Relaxed structures from a DFT study of atomic F adsorbed on Ge(100)-(2×1), with one Cl on each dimer atom

They can include metastable forms and reference structures, such as a clean host or a free molecule. Learned potentials proposed many of the starting structures, and made any amorphous part.

A slab (Cl8FGe56H16, net moment 1 μB), relaxed in r2SCAN+rVV10 with the first 32 atoms held:
81
Lattice="11.3135 0 0 0 11.3135 0 0 0 28" pbc="T T F"
H 3.676 0.848 5.005
H 9.331 0.846 5
H 4.809 1.98 5.005
H 10.467 1.982 5
H 0.846 3.675 5
H 6.505 3.676 5.005
H 1.982 4.811 5
H 7.637 4.809 5.005
H 3.675 6.503 5
H 9.333 6.505 5.005
H 4.811 7.639 5
H 10.465 7.637 5.005
H 0.848 9.333 5.005
H 6.503 9.331 5
H 1.98 10.465 5.005
H 7.639 10.467 5
Ge 2.828 0 5.937
Ge 8.485 0 5.937
Ge 0 2.828 5.937
Ge 5.657 2.828 5.937
Ge 2.828 5.657 5.937
Ge 8.485 5.657 5.937
Ge 0 8.485 5.937
Ge 5.657 8.485 5.937
Ge 1.414 1.414 7.351
Ge 7.071 1.414 7.351
Ge 4.243 4.243 7.351
Ge 9.899 4.243 7.351
Ge 1.414 7.071 7.351
Ge 7.071 7.071 7.351
Ge 4.243 9.899 7.351
Ge 9.899 9.899 7.351
Ge 11.297 0.016 8.761
Ge 2.817 2.844 8.755
Ge 8.509 2.804 8.757
Ge 0.009 5.643 8.754
Ge 5.632 5.682 8.758
Ge 2.847 8.466 8.762
Ge 8.47 8.497 8.756
Ge 5.67 11.305 8.754
Ge 4.247 1.42 10.112
Ge 7.071 4.242 10.082
Ge 9.893 7.066 10.113
Ge 1.415 9.898 10.105
Ge 9.902 1.411 10.249
Ge 1.411 4.246 10.213
Ge 7.067 9.902 10.213
Ge 4.241 7.072 10.252
Ge 5.689 2.832 11.479
Ge 8.481 5.624 11.479
Ge 0.005 8.477 11.484
Ge 2.837 11.309 11.484
Ge 0.024 2.829 11.68
Ge 2.805 5.647 11.68
Ge 5.667 8.509 11.68
Ge 8.485 11.29 11.68
Ge 1.472 1.347 13.015
Ge 7.014 1.451 13.005
Ge 4.262 4.134 12.972
Ge 9.863 4.299 13.005
Ge 1.365 7.13 13.029
Ge 7.18 7.052 12.971
Ge 9.966 9.841 13.016
Ge 4.183 9.949 13.029
Ge 5.139 0.512 14.269
Ge 3.345 2.284 14.277
Ge 8.128 3.185 14.323
Ge 5.587 5.727 14.251
Ge 10.801 6.174 14.269
Ge 9.03 7.968 14.277
Ge 2.312 9.002 14.289
Ge 0.535 10.778 14.262
F 4.346 6.968 14.491
Cl 8.99 2.323 16.094
Cl 5.682 0.032 16.294
Cl 2.837 2.874 16.281
Cl 6.119 5.196 16.266
Cl 11.282 5.632 16.294
Cl 8.439 8.474 16.281
Cl 0.093 11.222 16.318
Cl 2.664 8.649 16.375

A slab (Cl8FGe56H16, net moment 1 μB), relaxed in r2SCAN+rVV10 with the first 32 atoms held:
81
Lattice="11.3135 0 0 0 11.3135 0 0 0 28" pbc="T T F"
H 3.676 0.848 5.005
H 9.331 0.846 5
H 4.809 1.98 5.005
H 10.467 1.982 5
H 0.846 3.675 5
H 6.505 3.676 5.005
H 1.982 4.811 5
H 7.637 4.809 5.005
H 3.675 6.503 5
H 9.333 6.505 5.005
H 4.811 7.639 5
H 10.465 7.637 5.005
H 0.848 9.333 5.005
H 6.503 9.331 5
H 1.98 10.465 5.005
H 7.639 10.467 5
Ge 2.828 0 5.937
Ge 8.485 0 5.937
Ge 0 2.828 5.937
Ge 5.657 2.828 5.937
Ge 2.828 5.657 5.937
Ge 8.485 5.657 5.937
Ge 0 8.485 5.937
Ge 5.657 8.485 5.937
Ge 1.414 1.414 7.351
Ge 7.071 1.414 7.351
Ge 4.243 4.243 7.351
Ge 9.899 4.243 7.351
Ge 1.414 7.071 7.351
Ge 7.071 7.071 7.351
Ge 4.243 9.899 7.351
Ge 9.899 9.899 7.351
Ge 11.29 0.021 8.758
Ge 2.815 2.846 8.756
Ge 8.505 2.814 8.758
Ge -0.001 5.646 8.763
Ge 5.639 5.675 8.756
Ge 2.85 8.466 8.752
Ge 8.47 8.494 8.759
Ge 5.678 11.297 8.758
Ge 4.254 1.425 10.107
Ge 7.095 4.27 10.099
Ge 9.874 7.06 10.135
Ge 1.417 9.899 10.083
Ge 9.89 1.412 10.244
Ge 1.394 4.228 10.22
Ge 4.253 7.08 10.234
Ge 7.076 9.893 10.228
Ge 2.823 0.003 11.463
Ge 5.727 2.826 11.473
Ge 0.008 8.488 11.466
Ge 2.787 5.68 11.643
Ge 8.454 5.659 11.552
Ge 11.302 2.827 11.699
Ge 5.669 8.489 11.692
Ge 8.481 11.301 11.692
Ge 4.122 4.022 12.86
Ge 1.428 1.305 13.008
Ge 7.016 1.455 13.043
Ge 9.828 4.271 13.041
Ge 1.339 7.115 13.008
Ge 9.986 9.855 13.003
Ge 4.177 9.952 12.98
Ge 7.099 7.029 13.102
F 5.044 4.937 14.195
Ge 9.037 7.993 14.224
Ge 2.334 8.97 14.238
Ge 5.12 0.492 14.262
Ge 3.291 2.215 14.269
Ge 10.776 6.173 14.262
Ge 0.547 10.736 14.284
Ge 8.07 3.21 14.399
Ge 6.919 5.384 14.998
Cl 8.95 2.36 16.177
Cl 2.854 2.95 16.236
Cl 2.913 8.423 16.236
Cl 5.64 0.002 16.29
Cl 11.274 5.691 16.301
Cl 8.525 8.52 16.257
Cl 0.167 11.187 16.35
Cl 5.957 5.573 16.908
